Relaxed structures from a DFT study of these cases:
- butanethiol adsorbed on α-cristobalite SiO2(101) with 4.9 OCH3 per nm²
- the reaction OMe* + BuSH → SBu* + MeOH (BuSH = butanethiol) on α-cristobalite SiO2(101) with 4.9 OCH3 per nm²
- the reaction BuSH → SBu* + H* (by S-H scission, opening one of the surface's Si-O bonds; BuSH = butanethiol) on α-cristobalite SiO2(101) with 4.9 OCH3 per nm²

They can include metastable forms and reference structures, such as a clean host or a free molecule. Learned potentials proposed many of the starting structures, and made any amorphous part.

A slab (C8H32O64Si32), relaxed in r2SCAN+rVV10 with the first 40 atoms held:
136
Lattice="12.8567 0 0 -2.0524 12.6918 0 0 0 30" pbc="T T F"
H 7.08 2.814 6
H 3.353 5.987 6
H -0.375 9.16 6
H 8.755 12.333 6
H 1.73 0.184 6.474
H 10.859 3.357 6.474
H 7.132 6.53 6.474
H 3.405 9.703 6.474
O 5.86 1.102 7.332
O 2.133 4.275 7.332
O 11.262 7.448 7.332
O 7.535 10.621 7.332
Si 6.589 2.542 7.355
Si 2.862 5.715 7.355
Si -0.866 8.888 7.355
Si 8.264 12.061 7.355
Si 2.254 0.295 7.843
O 9.267 0.518 7.774
Si 11.383 3.467 7.843
O 5.539 3.691 7.774
Si 7.656 6.64 7.843
O 1.812 6.864 7.774
Si 3.929 9.813 7.843
O 10.941 10.037 7.774
O 0 2.816 7.898
O 9.129 5.989 7.898
O 5.402 9.162 7.898
O 1.675 12.335 7.898
Si 5.232 0.017 8.345
O 2.383 1.84 8.29
Si 1.505 3.19 8.345
O 11.512 5.013 8.29
Si 10.634 6.363 8.345
O 7.785 8.186 8.29
Si 6.907 9.536 8.345
O 4.058 11.358 8.29
O 7.806 2.577 8.414
O 4.078 5.75 8.414
O 0.351 8.923 8.414
O 9.481 12.096 8.414
Si 9.104 1.719 8.844
Si 5.377 4.891 8.844
Si 1.65 8.064 8.844
Si 10.779 11.237 8.844
O 10.406 2.675 8.865
O 6.679 5.847 8.865
O 2.952 9.021 8.865
O -0.775 12.194 8.865
O 5.259 0.653 9.831
O 1.531 3.826 9.831
O 10.661 6.999 9.831
O 6.934 10.172 9.83
O 8.911 1.116 10.328
O 5.183 4.289 10.328
O 1.456 7.461 10.328
O 10.585 10.634 10.328
Si 4.689 0.406 11.319
O 0.189 2.161 11.32
Si 0.962 3.579 11.319
O 9.317 5.333 11.318
Si 10.091 6.752 11.319
O 5.589 8.506 11.318
Si 6.364 9.925 11.319
O 1.861 11.68 11.32
O 3.671 1.588 11.724
O -0.058 4.76 11.725
O 9.072 7.932 11.724
O 5.344 11.106 11.724
Si 9.518 1.292 11.815
Si 5.791 4.465 11.815
Si 2.064 7.638 11.815
Si -1.664 10.81 11.815
O 10.984 0.625 11.92
O 7.256 3.796 11.918
O 3.529 6.97 11.922
O -0.199 10.142 11.92
O 9.666 2.854 12.202
O 5.94 6.027 12.201
O 2.212 9.2 12.201
O -1.516 12.372 12.202
Si 12.501 1.022 12.324
Si 8.773 4.195 12.322
Si 5.046 7.368 12.323
Si 1.318 10.54 12.324
O 5.901 0.443 12.387
O 2.175 3.617 12.387
O 11.303 6.789 12.388
O 7.575 9.962 12.387
O 8.52 0.55 12.844
Si 3.48 2.773 12.814
O 4.794 3.723 12.845
Si -0.248 5.945 12.815
O 1.065 6.896 12.845
Si 8.881 9.117 12.814
O 10.194 10.068 12.844
Si 5.154 12.291 12.814
O -0.245 1.607 13.831
O 8.881 4.782 13.829
O 5.158 7.954 13.83
O 1.427 11.125 13.831
O 3.203 2.223 14.308
O -0.522 5.396 14.309
O 8.605 8.568 14.308
O 4.879 11.741 14.308
H 4.379 0.558 14.726
H 0.656 3.73 14.72
H 9.783 6.903 14.721
H 6.058 10.079 14.724
H 0.995 0.29 14.854
H 10.103 3.456 14.862
H 6.396 6.633 14.85
H 2.658 9.801 14.856
C 0.037 0.802 14.971
C 9.148 3.974 14.971
C 5.441 7.15 14.97
C 1.702 10.317 14.971
H 12.104 0.063 15.136
C 4.194 1.566 15.098
H 5.133 2.128 15.094
H 8.352 3.24 15.127
C 0.472 4.739 15.095
H 1.41 5.3 15.088
H 4.649 6.414 15.138
C 9.597 7.911 15.096
H 10.535 8.473 15.093
H 0.908 9.58 15.131
C 5.871 11.087 15.097
H 6.809 11.65 15.092
H 0.091 1.464 15.836
H 9.197 4.634 15.837
H 5.5 7.812 15.834
H 1.755 10.977 15.837
H 3.817 1.513 16.119
H 0.098 4.684 16.118
H 9.22 7.855 16.117
H 5.496 11.032 16.119

A slab (C12H42O64SSi32), relaxed in r2SCAN+rVV10 with the first 40 atoms held:
151
Lattice="12.8567 0 0 -2.0524 12.6918 0 0 0 30" pbc="T T F"
H 7.08 2.814 6
H 3.353 5.987 6
H -0.375 9.16 6
H 8.755 12.333 6
H 1.73 0.184 6.474
H 10.859 3.357 6.474
H 7.132 6.53 6.474
H 3.405 9.703 6.474
O 5.86 1.102 7.332
O 2.133 4.275 7.332
O 11.262 7.448 7.332
O 7.535 10.621 7.332
Si 6.589 2.542 7.355
Si 2.862 5.715 7.355
Si -0.866 8.888 7.355
Si 8.264 12.061 7.355
Si 2.254 0.294 7.843
O 9.266 0.518 7.774
Si 11.383 3.467 7.843
O 5.539 3.691 7.774
Si 7.656 6.64 7.843
O 1.812 6.864 7.774
Si 3.929 9.813 7.843
O 10.942 10.037 7.774
O 0 2.816 7.898
O 9.129 5.989 7.898
O 5.402 9.162 7.898
O 1.675 12.335 7.898
Si 5.232 0.017 8.345
O 2.383 1.84 8.29
Si 1.505 3.19 8.345
O 11.512 5.013 8.29
Si 10.634 6.363 8.345
O 7.785 8.186 8.29
Si 6.907 9.536 8.345
O 4.058 11.358 8.29
O 7.806 2.577 8.414
O 4.078 5.75 8.414
O 0.351 8.923 8.414
O 9.48 12.096 8.414
Si 9.106 1.719 8.845
Si 5.374 4.892 8.84
Si 1.65 8.065 8.847
Si 10.775 11.236 8.84
O 10.407 2.677 8.865
O 6.68 5.843 8.867
O 2.952 9.023 8.865
O -0.775 12.189 8.867
O 5.269 0.64 9.84
O 1.532 3.822 9.832
O 10.687 6.997 9.829
O 6.935 10.171 9.835
O 8.929 1.124 10.333
O 5.15 4.283 10.316
O 1.473 7.471 10.337
O 10.543 10.618 10.31
Si 4.738 0.369 11.34
Si 1.003 3.558 11.333
O 9.408 5.295 11.325
Si 10.142 6.732 11.322
O 5.654 8.456 11.311
Si 6.401 9.888 11.333
O 1.931 11.632 11.34
O 0.263 2.124 11.353
O 9.098 7.891 11.719
Si 9.556 1.291 11.815
O 3.703 1.527 11.776
O 7.284 3.759 11.787
Si 5.815 4.43 11.777
O -0.031 4.717 11.763
Si 2.094 7.622 11.824
O -0.192 10.085 11.79
Si -1.659 10.765 11.775
O 5.361 11.039 11.784
O 11.027 0.635 11.899
O 3.569 6.977 11.907
O 9.679 2.844 12.241
O 5.971 5.981 12.198
O -1.486 12.319 12.175
Si 12.548 0.978 12.334
Si 8.768 4.177 12.287
Si 5.093 7.332 12.326
O 2.206 9.178 12.258
Si 1.287 10.508 12.291
O 5.955 0.395 12.402
O 2.245 3.616 12.366
O 11.356 6.784 12.387
O 7.625 9.931 12.389
O 8.572 0.528 12.837
Si 3.526 2.752 12.822
O 4.866 3.665 12.836
Si -0.212 5.921 12.833
O 1.116 6.85 12.847
Si 8.921 9.07 12.816
O 10.244 10.011 12.838
Si 5.225 12.259 12.843
O 8.714 4.791 13.787
O 5.201 7.912 13.828
O 1.231 11.123 13.794
O -0.199 1.489 13.866
H 3.921 10.08 14.2
O 3.233 2.256 14.332
O -0.487 5.401 14.335
O 8.647 8.501 14.298
O 5.139 11.772 14.378
H 1.358 0.383 14.689
H 6.994 4.084 14.721
H 6.614 6.672 14.717
H -0.384 10.206 14.737
H 4.188 0.471 14.778
H 0.57 3.669 14.788
C 8.083 4.067 14.838
H 9.742 6.805 14.792
C 0.337 0.69 14.921
H 8.421 3.026 14.86
C 0.688 10.373 14.877
C 4.248 10.813 14.939
H 5.182 1.93 15.01
H 1.483 5.185 14.995
C 5.706 7.223 14.969
H 1.191 9.406 14.979
C 4.174 1.514 15.102
C 0.502 4.713 15.102
C 9.621 7.843 15.108
H 10.587 8.351 15.05
H 7.343 10.841 15.117
H 10.52 12.499 15.098
H 4.953 6.534 15.362
H 3.377 11.322 15.356
H 10.125 0.764 15.607
H 5.951 7.97 15.723
H 4.786 10.291 15.732
H 0.344 1.304 15.822
H 8.349 4.542 15.781
H 0.836 10.949 15.791
H 10.752 3.217 15.889
H 3.863 1.567 16.146
H 0.198 4.757 16.147
H 9.265 7.88 16.138
S 7.677 10.597 16.395
C 10.096 0.656 16.698
H 6.102 12.383 16.714
H 11.114 0.4 17.008
H 8.679 2.246 17.019
C 10.668 3.096 16.972
C 7.12 12.198 17.061
C 9.694 1.981 17.335
H 11.667 2.867 17.353
H 10.366 4.057 17.394
H 7.086 12.059 18.145
H 9.652 1.865 18.423

A slab (C12H42O64SSi32), relaxed in r2SCAN+rVV10 with the first 40 atoms held:
151
Lattice="12.8567 0 0 -2.0524 12.6918 0 0 0 30" pbc="T T F"
H 7.08 2.814 6
H 3.353 5.987 6
H -0.375 9.16 6
H 8.755 12.333 6
H 1.73 0.184 6.474
H 10.859 3.357 6.474
H 7.132 6.53 6.474
H 3.405 9.703 6.474
O 5.86 1.102 7.332
O 2.133 4.275 7.332
O 11.262 7.448 7.332
O 7.535 10.621 7.332
Si 6.589 2.542 7.355
Si 2.862 5.715 7.355
Si -0.866 8.888 7.355
Si 8.264 12.061 7.355
Si 2.254 0.294 7.843
O 9.266 0.518 7.774
Si 11.383 3.467 7.843
O 5.539 3.691 7.774
Si 7.656 6.64 7.843
O 1.812 6.864 7.774
Si 3.929 9.813 7.843
O 10.942 10.037 7.774
O 0 2.816 7.898
O 9.129 5.989 7.898
O 5.402 9.162 7.898
O 1.675 12.335 7.898
Si 5.232 0.017 8.345
O 2.383 1.84 8.29
Si 1.505 3.19 8.345
O 11.512 5.013 8.29
Si 10.634 6.363 8.345
O 7.785 8.186 8.29
Si 6.907 9.536 8.345
O 4.058 11.358 8.29
O 7.806 2.577 8.414
O 4.078 5.75 8.414
O 0.351 8.923 8.414
O 9.48 12.096 8.414
Si 9.107 1.719 8.848
Si 5.375 4.893 8.839
Si 1.65 8.065 8.846
Si 10.775 11.236 8.839
O 10.407 2.678 8.864
O 6.681 5.844 8.867
O 2.952 9.021 8.866
O -0.775 12.188 8.867
O 5.264 0.646 9.834
O 1.542 3.826 9.83
O 10.678 6.988 9.835
O 6.928 10.171 9.837
O 8.944 1.125 10.338
O 5.152 4.287 10.316
O 1.463 7.47 10.334
O 10.543 10.609 10.307
Si 4.725 0.357 11.327
O 0.247 2.112 11.302
Si 0.996 3.543 11.322
O 9.418 5.27 11.339
Si 10.143 6.712 11.332
O 5.66 8.437 11.297
Si 6.397 9.875 11.335
O 1.93 11.613 11.312
O 9.101 7.867 11.747
Si 9.55 1.28 11.831
O 3.682 1.505 11.768
O 7.275 3.758 11.805
Si 5.804 4.422 11.783
O -0.037 4.701 11.754
Si 2.087 7.612 11.818
O -0.196 10.075 11.8
Si -1.662 10.756 11.773
O 5.344 11.009 11.8
O 11.024 0.633 11.942
O 3.562 6.962 11.887
O 5.951 5.968 12.229
O -1.486 12.312 12.163
Si 12.561 0.979 12.317
O 9.662 2.829 12.273
Si 8.759 4.169 12.311
Si 5.081 7.328 12.313
O 2.202 9.166 12.26
Si 1.29 10.501 12.281
O 5.945 0.388 12.382
O 2.223 3.582 12.373
O 11.361 6.762 12.394
O 7.621 9.913 12.388
O 8.554 0.503 12.829
Si 3.513 2.726 12.82
O 4.846 3.648 12.825
Si -0.206 5.899 12.834
O 1.119 6.833 12.843
Si 8.916 9.061 12.827
O 10.237 10.01 12.837
Si 5.202 12.243 12.842
O -0.116 1.527 13.829
O 8.705 4.793 13.806
O 5.173 7.941 13.806
O 1.253 11.14 13.774
H 3.884 10.079 14.204
O 3.245 2.23 14.333
O -0.463 5.368 14.336
O 8.666 8.511 14.324
O 5.073 11.789 14.382
H 6.811 4.529 14.619
H 1.443 0.496 14.73
H 9.75 6.776 14.713
H -0.355 10.205 14.711
H 4.286 0.495 14.792
H 0.705 3.716 14.819
C 7.851 4.254 14.814
C 0.393 0.732 14.903
H 10.651 1.06 14.928
H 7.929 3.164 14.862
C 0.705 10.424 14.875
H 5.203 2.004 15.022
H 1.514 5.295 15.004
H 4.912 6.239 14.988
C 5.447 7.194 14.984
H 10.636 8.296 14.984
H 1.241 9.483 15.039
C 4.249 10.784 14.952
H 10.626 12.496 15.008
C 4.217 1.538 15.112
C 0.569 4.756 15.118
H 6.52 7.013 15.07
C 9.662 7.804 15.067
H 10.727 3.506 15.415
H 8.616 11.243 15.371
H 3.4 11.25 15.456
H 9.023 1.297 15.562
H 4.846 10.235 15.682
H 6.926 11.491 15.717
C 10.078 1.231 15.838
H 0.288 1.319 15.815
H 8.164 4.662 15.773
H 5.115 7.783 15.84
H 0.801 11.048 15.764
H 9.355 7.805 16.113
H 3.9 1.581 16.154
H 0.257 4.791 16.161
C 7.909 11.437 16.188
S 10.638 2.81 16.563
H 7.69 9.345 16.689
C 10.282 0.093 16.826
H 11.314 0.101 17.194
C 7.948 10.284 17.181
H 8.94 10.171 17.625
H 9.641 0.249 17.702
H 7.239 10.446 17.998

A slab (C12H42O64SSi32), relaxed in r2SCAN+rVV10 with the first 40 atoms held:
151
Lattice="12.8567 0 0 -2.0524 12.6918 0 0 0 30" pbc="T T F"
H 7.08 2.814 6
H 3.353 5.987 6
H -0.375 9.16 6
H 8.755 12.333 6
H 1.73 0.184 6.474
H 10.859 3.357 6.474
H 7.132 6.53 6.474
H 3.405 9.703 6.474
O 5.86 1.102 7.332
O 2.133 4.275 7.332
O 11.262 7.448 7.332
O 7.535 10.621 7.332
Si 6.589 2.542 7.355
Si 2.862 5.715 7.355
Si -0.866 8.888 7.355
Si 8.264 12.061 7.355
Si 2.254 0.294 7.843
O 9.266 0.518 7.774
Si 11.383 3.467 7.843
O 5.539 3.691 7.774
Si 7.656 6.64 7.843
O 1.812 6.864 7.774
Si 3.929 9.813 7.843
O 10.942 10.037 7.774
O 0 2.816 7.898
O 9.129 5.989 7.898
O 5.402 9.162 7.898
O 1.675 12.335 7.898
Si 5.232 0.017 8.345
O 2.383 1.84 8.29
Si 1.505 3.19 8.345
O 11.512 5.013 8.29
Si 10.634 6.363 8.345
O 7.785 8.186 8.29
Si 6.907 9.536 8.345
O 4.058 11.358 8.29
O 7.806 2.577 8.414
O 4.078 5.75 8.414
O 0.351 8.923 8.414
O 9.48 12.096 8.414
Si 9.106 1.72 8.844
Si 5.375 4.891 8.842
Si 1.651 8.065 8.848
Si 10.775 11.237 8.841
O 10.408 2.676 8.865
O 6.679 5.846 8.866
O 2.952 9.023 8.865
O -0.774 12.188 8.867
O 5.269 0.639 9.84
O 1.529 3.825 9.831
O 10.684 7.004 9.826
O 6.935 10.164 9.837
O 8.92 1.125 10.331
O 5.167 4.272 10.317
O 1.472 7.477 10.34
O 10.538 10.634 10.317
Si 4.719 0.37 11.334
O 0.235 2.116 11.317
Si 0.977 3.551 11.322
O 9.344 5.307 11.271
Si 10.104 6.733 11.305
O 5.6 8.481 11.316
Si 6.38 9.896 11.329
O 1.914 11.631 11.324
O -0.058 4.71 11.749
O 9.069 7.9 11.7
O 5.355 11.071 11.75
Si 9.539 1.304 11.814
O 3.687 1.534 11.757
Si 5.799 4.435 11.794
Si 2.062 7.629 11.838
O -0.217 10.102 11.817
Si -1.686 10.776 11.793
O 11.002 0.634 11.914
O 7.266 3.768 11.868
O 3.536 6.983 11.952
O 9.677 2.86 12.221
O 5.944 5.994 12.183
O -1.52 12.326 12.215
Si 12.523 0.996 12.334
Si 8.772 4.197 12.287
Si 5.068 7.344 12.331
O 2.171 9.185 12.277
Si 1.266 10.526 12.297
O 5.923 0.392 12.413
O 2.207 3.6 12.369
O 11.305 6.757 12.385
O 7.589 9.922 12.399
O 8.537 0.563 12.838
Si 3.499 2.747 12.815
O 4.825 3.681 12.838
Si -0.251 5.909 12.824
O 1.066 6.854 12.842
Si 8.893 9.066 12.814
O 10.214 10.005 12.837
Si 5.208 12.27 12.829
O -0.215 1.581 13.836
O 8.834 4.849 13.768
O 5.225 7.911 13.837
O 1.234 11.174 13.786
H 3.825 10.129 14.1
O 3.206 2.235 14.32
O -0.525 5.382 14.325
O 8.624 8.472 14.289
O 5.136 11.742 14.354
H 0.649 3.71 14.721
H -0.432 10.373 14.744
H 1.265 0.515 14.827
H 4.323 0.551 14.794
H 6.579 6.626 14.751
H 9.899 6.907 14.788
C 8.617 4.089 14.95
C 0.646 10.489 14.887
C 4.241 10.769 14.879
C 0.224 0.815 14.96
H 9.247 3.195 14.965
H 7.567 3.788 15.031
C 5.631 7.128 14.956
H 1.097 9.501 15.025
C 4.165 1.576 15.138
H 5.122 2.108 15.133
C 0.467 4.715 15.105
H 1.406 5.275 15.106
C 9.626 7.907 15.132
H 7.326 10.688 15.129
H 10.399 12.624 15.102
H 4.868 6.386 15.209
H 10.519 8.538 15.152
H 9.314 0.465 15.286
H 3.427 11.27 15.408
H 4.797 10.142 15.577
H 0.15 1.456 15.839
H 8.873 4.717 15.804
H 5.77 7.804 15.8
H 0.817 11.086 15.784
S 8.23 11.105 16.029
H 7.321 1.612 16.101
H 0.091 4.649 16.126
H 9.213 7.853 16.139
H 3.776 1.561 16.156
C 9.568 0.071 16.272
H 10.377 0.686 16.675
H 5.615 11.996 16.89
C 7.624 1.43 17.138
C 8.357 0.096 17.191
H 8.309 2.243 17.408
H 5.708 0.657 17.782
C 6.401 1.461 18.044
H 5.861 2.406 17.966
H 6.613 12.56 18.216
H 6.684 1.322 19.09

A slab (C12H42O64SSi32), relaxed in r2SCAN+rVV10 with the first 40 atoms held:
151
Lattice="12.8567 0 0 -2.0524 12.6918 0 0 0 30" pbc="T T F"
H 7.08 2.814 6
H 3.353 5.987 6
H -0.375 9.16 6
H 8.755 12.333 6
H 1.73 0.184 6.474
H 10.859 3.357 6.474
H 7.132 6.53 6.474
H 3.405 9.703 6.474
O 5.86 1.102 7.332
O 2.133 4.275 7.332
O 11.262 7.448 7.332
O 7.535 10.621 7.332
Si 6.589 2.542 7.355
Si 2.862 5.715 7.355
Si -0.866 8.888 7.355
Si 8.264 12.061 7.355
Si 2.254 0.294 7.843
O 9.266 0.518 7.774
Si 11.383 3.467 7.843
O 5.539 3.691 7.774
Si 7.656 6.64 7.843
O 1.812 6.864 7.774
Si 3.929 9.813 7.843
O 10.942 10.037 7.774
O 0 2.816 7.898
O 9.129 5.989 7.898
O 5.402 9.162 7.898
O 1.675 12.335 7.898
Si 5.232 0.017 8.345
O 2.383 1.84 8.29
Si 1.505 3.19 8.345
O 11.512 5.013 8.29
Si 10.634 6.363 8.345
O 7.785 8.186 8.29
Si 6.907 9.536 8.345
O 4.058 11.358 8.29
O 7.806 2.577 8.414
O 4.078 5.75 8.414
O 0.351 8.923 8.414
O 9.48 12.096 8.414
Si 9.106 1.719 8.847
Si 5.375 4.891 8.842
Si 1.649 8.065 8.845
Si 10.778 11.236 8.843
O 10.408 2.675 8.865
O 6.679 5.847 8.866
O 2.952 9.021 8.865
O -0.776 12.193 8.866
O 5.262 0.647 9.838
O 1.524 3.822 9.83
O 10.674 7.012 9.825
O 6.932 10.173 9.829
O 8.925 1.133 10.34
O 5.17 4.279 10.32
O 1.456 7.467 10.331
O 10.581 10.62 10.32
Si 4.704 0.398 11.332
Si 0.979 3.578 11.328
O 9.351 5.315 11.276
Si 10.107 6.743 11.311
O 5.605 8.502 11.332
Si 6.38 9.918 11.322
O 1.886 11.667 11.33
O 0.224 2.152 11.369
O -0.052 4.748 11.735
O 9.074 7.906 11.731
O 5.364 11.098 11.741
Si 9.534 1.305 11.829
O 3.682 1.572 11.753
Si 5.805 4.452 11.795
Si 2.073 7.631 11.816
Si -1.65 10.786 11.8
O 11.001 0.643 11.933
O 7.272 3.784 11.861
O 3.539 6.961 11.899
O -0.184 10.117 11.886
O 9.671 2.862 12.243
O 5.955 6.014 12.178
O 2.222 9.189 12.222
O -1.501 12.348 12.181
Si 12.525 0.997 12.35
Si 8.775 4.206 12.294
Si 5.055 7.348 12.316
Si 1.322 10.528 12.321
O 5.915 0.432 12.405
O 2.215 3.649 12.364
O 11.315 6.783 12.384
O 7.607 9.957 12.37
Si 3.498 2.784 12.816
O 4.831 3.707 12.844
Si -0.239 5.938 12.818
O 1.079 6.882 12.845
Si 8.899 9.101 12.812
O 10.221 10.039 12.839
Si 5.175 12.286 12.825
O 8.533 0.554 12.851
O 8.821 4.863 13.773
O 5.151 7.901 13.834
O 1.389 11.131 13.823
O -0.218 1.506 13.884
O 3.182 2.277 14.315
O -0.52 5.395 14.314
O 8.614 8.57 14.31
O 4.937 11.724 14.328
H 5.994 9.938 14.514
H 1.294 0.331 14.703
H 4.209 0.521 14.731
H 0.551 3.664 14.743
H 9.821 6.929 14.738
H 6.443 6.622 14.84
C 0.295 0.699 14.944
H 6.921 11.407 14.914
H 8.392 3.2 14.962
C 8.982 4.122 14.975
H 1.438 5.184 15.009
C 5.463 7.09 14.962
H 0.637 9.587 15.011
H 2.407 9.801 15.049
C 1.448 10.322 14.994
C 5.941 10.924 14.973
C 4.098 1.537 15.116
H 5.081 2.02 15.139
H 10.036 3.874 15.124
C 0.462 4.697 15.082
H 4.705 6.314 15.109
C 9.601 7.929 15.116
H 10.525 8.514 15.141
H 10.437 12.541 15.14
H 0.347 1.322 15.836
H 8.64 4.746 15.802
H 5.482 7.739 15.838
H 1.347 10.98 15.858
H 10.458 1.661 16.05
H 5.655 10.825 16.019
H 3.701 1.493 16.129
H 0.137 4.712 16.123
H 9.202 7.856 16.128
H 3.792 12.238 16.243
H 8.115 0.735 16.256
C 10.509 1.734 17.139
C 8.176 0.795 17.349
H 11.176 2.563 17.385
H 8.702 2.881 17.423
H 10.971 0.814 17.507
H 6.314 1.886 17.537
S 3.618 12.252 17.579
C 9.124 1.923 17.743
H 6.532 12.529 17.688
C 6.777 0.97 17.914
H 9.197 1.973 18.835
H 6.804 1.045 19.004

A slab (C12H42O64SSi32), relaxed in r2SCAN+rVV10 with the first 40 atoms held:
151
Lattice="12.8567 0 0 -2.0524 12.6918 0 0 0 30" pbc="T T F"
H 7.08 2.814 6
H 3.353 5.987 6
H -0.375 9.16 6
H 8.755 12.333 6
H 1.73 0.184 6.474
H 10.859 3.357 6.474
H 7.132 6.53 6.474
H 3.405 9.703 6.474
O 5.86 1.102 7.332
O 2.133 4.275 7.332
O 11.262 7.448 7.332
O 7.535 10.621 7.332
Si 6.589 2.542 7.355
Si 2.862 5.715 7.355
Si -0.866 8.888 7.355
Si 8.264 12.061 7.355
Si 2.254 0.294 7.843
O 9.266 0.518 7.774
Si 11.383 3.467 7.843
O 5.539 3.691 7.774
Si 7.656 6.64 7.843
O 1.812 6.864 7.774
Si 3.929 9.813 7.843
O 10.942 10.037 7.774
O 0 2.816 7.898
O 9.129 5.989 7.898
O 5.402 9.162 7.898
O 1.675 12.335 7.898
Si 5.232 0.017 8.345
O 2.383 1.84 8.29
Si 1.505 3.19 8.345
O 11.512 5.013 8.29
Si 10.634 6.363 8.345
O 7.785 8.186 8.29
Si 6.907 9.536 8.345
O 4.058 11.358 8.29
O 7.806 2.577 8.414
O 4.078 5.75 8.414
O 0.351 8.923 8.414
O 9.48 12.096 8.414
Si 9.106 1.72 8.843
Si 5.376 4.891 8.842
Si 1.65 8.065 8.848
Si 10.775 11.237 8.841
O 10.407 2.676 8.865
O 6.679 5.846 8.865
O 2.951 9.023 8.865
O -0.775 12.189 8.867
O 5.266 0.641 9.839
O 1.529 3.818 9.834
O 10.678 7.007 9.825
O 6.93 10.169 9.834
O 8.923 1.121 10.328
O 5.174 4.275 10.319
O 1.471 7.475 10.34
O 10.546 10.629 10.316
Si 4.721 0.381 11.336
Si 0.984 3.558 11.331
O 9.338 5.322 11.282
Si 10.105 6.745 11.309
O 5.609 8.486 11.326
Si 6.379 9.906 11.329
O 1.917 11.642 11.341
O 0.24 2.126 11.352
O -0.051 4.722 11.747
O 9.074 7.915 11.708
Si 9.548 1.303 11.808
O 3.691 1.548 11.758
Si 5.812 4.442 11.793
Si 2.071 7.629 11.835
O -0.205 10.099 11.82
Si -1.672 10.777 11.789
O 5.351 11.079 11.753
O 11.01 0.631 11.905
O 7.279 3.771 11.863
O 3.544 6.98 11.941
O 9.696 2.863 12.202
O 5.96 6.002 12.178
O -1.501 12.329 12.198
Si 12.527 0.986 12.343
Si 8.784 4.194 12.288
Si 5.074 7.344 12.334
O 2.189 9.185 12.268
Si 1.279 10.522 12.303
O 5.931 0.414 12.407
O 2.215 3.614 12.378
O 11.313 6.771 12.382
O 7.598 9.949 12.389
O 8.547 0.569 12.836
Si 3.51 2.762 12.818
O 4.837 3.691 12.838
Si -0.246 5.921 12.821
O 1.075 6.861 12.847
Si 8.895 9.088 12.814
O 10.223 10.02 12.84
Si 5.21 12.284 12.827
O 8.847 4.811 13.785
O 5.207 7.902 13.844
O 1.246 11.147 13.802
O -0.235 1.52 13.869
H 3.952 10.062 14.229
O 3.231 2.247 14.325
O -0.532 5.385 14.318
O 8.609 8.511 14.291
O 5.145 11.774 14.354
H 1.338 0.476 14.742
H 0.582 3.676 14.726
H 6.588 6.594 14.69
H -0.395 10.277 14.746
H 4.242 0.501 14.805
H 9.849 6.919 14.791
C 0.301 0.748 14.947
C 8.964 3.999 14.947
C 0.68 10.427 14.893
H 5.198 1.993 14.978
H 8.212 3.202 14.958
H 9.96 3.551 15
C 5.712 7.185 14.966
H 1.164 9.453 15.014
C 4.29 10.808 14.95
H 7.329 11.238 15.006
C 4.204 1.553 15.1
C 0.446 4.694 15.095
H 1.407 5.216 15.072
C 9.594 7.923 15.137
H 10.509 12.538 15.115
H 10.498 8.537 15.167
H 4.939 6.528 15.376
H 3.424 11.305 15.392
H 6.007 7.915 15.719
H 4.859 10.305 15.733
H 0.268 1.372 15.841
H 8.811 4.637 15.818
H 0.832 11.016 15.798
H 10.419 0.819 15.934
S 8.174 11.112 16.046
H 3.911 1.628 16.148
H 0.085 4.661 16.123
H 9.172 7.873 16.141
H 7.991 0.507 16.207
C 10.041 0.117 16.681
C 8.628 0.495 17.097
H 6.626 2.452 17.088
H 9.128 2.587 17.19
H 10.719 0.16 17.539
C 8.584 1.852 17.793
H 6.17 12.415 17.76
C 7.162 2.338 18.034
H 7.144 3.303 18.545
H 6.603 1.626 18.645
H 9.122 1.789 18.746
